Relaxed surfaces of LiSc4Pt3 (I4/mmm)

Miller indices refer to the conventional cell with roughly a = 4.7 Å, c = 13.0 Å. A slab's termination, or an adsorbate's site, needn't be the most stable one. Unless it was free, the lattice is the bulk crystal's, which may come from another functional.

A (114) slab with S added as an adsorbate (4 Li, 12 Pt, 1 S and 16 Sc atoms), relaxed in RPBE with the first 16 atoms held:
33
Lattice="6.7198 0 0 3.3599 9.4194 0 0 0 22.2895" pbc="T T F"
Li 6.72 6.994 6.215
Sc 1.707 4.48 6.335
Sc 5.013 4.48 6.335
Sc 1.598 0.034 6.396
Sc 5.122 0.034 6.396
Pt 6.72 2.252 6.604
Pt 3.36 6.858 6.591
Pt 3.36 2.347 6.693
Pt 6.72 9.175 8.434
Li 3.36 4.643 8.631
Pt 6.72 4.626 8.623
Sc 5.059 6.98 8.686
Sc 8.381 6.98 8.686
Sc 1.685 2.218 8.793
Sc 5.035 2.218 8.793
Pt 3.36 9.393 8.869
Pt 3.36 6.893 10.909
Sc 1.698 4.649 11.005
Sc 5.021 4.648 11.005
Pt 3.36 2.213 11.133
Li 6.72 2.213 11.147
Sc 5.077 9.267 11.131
Sc 8.362 9.267 11.131
Pt 6.72 7.031 11.293
Pt 6.72 4.387 13.024
Pt 3.359 4.597 13.191
Pt 3.36 9.416 13.167
Sc 1.677 2.337 13.424
Sc 5.041 2.337 13.424
Sc 5.03 6.823 13.522
Sc 8.41 6.824 13.522
Li 6.719 9.202 13.991
S 6.719 7.25 15.262

A (114) slab with S added as an adsorbate (4 Li, 12 Pt, 1 S and 16 Sc atoms), relaxed in RPBE with the first 16 atoms held:
33
Lattice="6.7198 0 0 3.3599 9.4194 0 0 0 22.2895" pbc="T T F"
Li 6.72 6.994 6.215
Sc 1.707 4.48 6.335
Sc 5.013 4.48 6.335
Sc 1.598 0.034 6.396
Sc 5.122 0.034 6.396
Pt 6.72 2.252 6.604
Pt 3.36 6.858 6.591
Pt 3.36 2.347 6.693
Pt 6.72 9.175 8.434
Li 3.36 4.643 8.631
Pt 6.72 4.626 8.623
Sc 5.059 6.98 8.686
Sc 8.381 6.98 8.686
Sc 1.685 2.218 8.793
Sc 5.035 2.218 8.793
Pt 3.36 9.393 8.869
Pt 3.359 6.884 10.947
Sc 1.685 4.647 11.03
Sc 5.043 4.593 11.017
Sc 5.139 9.296 11.008
Sc 8.446 9.277 11.139
Pt 3.412 2.217 11.179
Li 6.719 2.189 11.205
Pt 6.774 7.083 11.346
Pt 6.692 4.479 13.109
Pt 0.271 0.003 13.193
Pt 3.364 4.614 13.209
Sc 4.942 6.795 13.325
Sc 1.675 2.418 13.427
Li 6.389 9.29 13.445
Sc 8.406 6.89 13.525
Sc 5.048 2.246 13.569
S 8.279 9.239 14.667

A (114) slab (4 Li, 12 Pt and 16 Sc atoms), relaxed in RPBE with the first 16 atoms held:
32
Lattice="6.7198 0 0 3.3599 9.4194 0 0 0 22.2895" pbc="T T F"
Li 6.72 6.994 6.215
Sc 1.707 4.48 6.335
Sc 5.013 4.48 6.335
Sc 1.598 0.034 6.396
Sc 5.122 0.034 6.396
Pt 6.72 2.252 6.604
Pt 3.36 6.858 6.591
Pt 3.36 2.347 6.693
Pt 6.72 9.175 8.434
Li 3.36 4.643 8.631
Pt 6.72 4.626 8.623
Sc 5.059 6.98 8.686
Sc 8.381 6.98 8.686
Sc 1.685 2.218 8.793
Sc 5.035 2.218 8.793
Pt 3.36 9.393 8.869
Pt 3.36 6.88 10.927
Sc 1.675 4.631 11.001
Sc 5.044 4.63 11.001
Sc 5.059 9.297 11.115
Sc 8.38 9.297 11.115
Pt 3.36 2.227 11.167
Li 6.72 2.211 11.157
Pt 6.72 7.094 11.35
Pt 6.72 4.508 13.101
Pt 3.359 4.604 13.189
Pt 3.36 9.416 13.207
Sc 4.961 6.815 13.4
Sc 8.479 6.816 13.401
Sc 1.652 2.375 13.461
Sc 5.067 2.375 13.461
Li 6.719 9.277 13.59
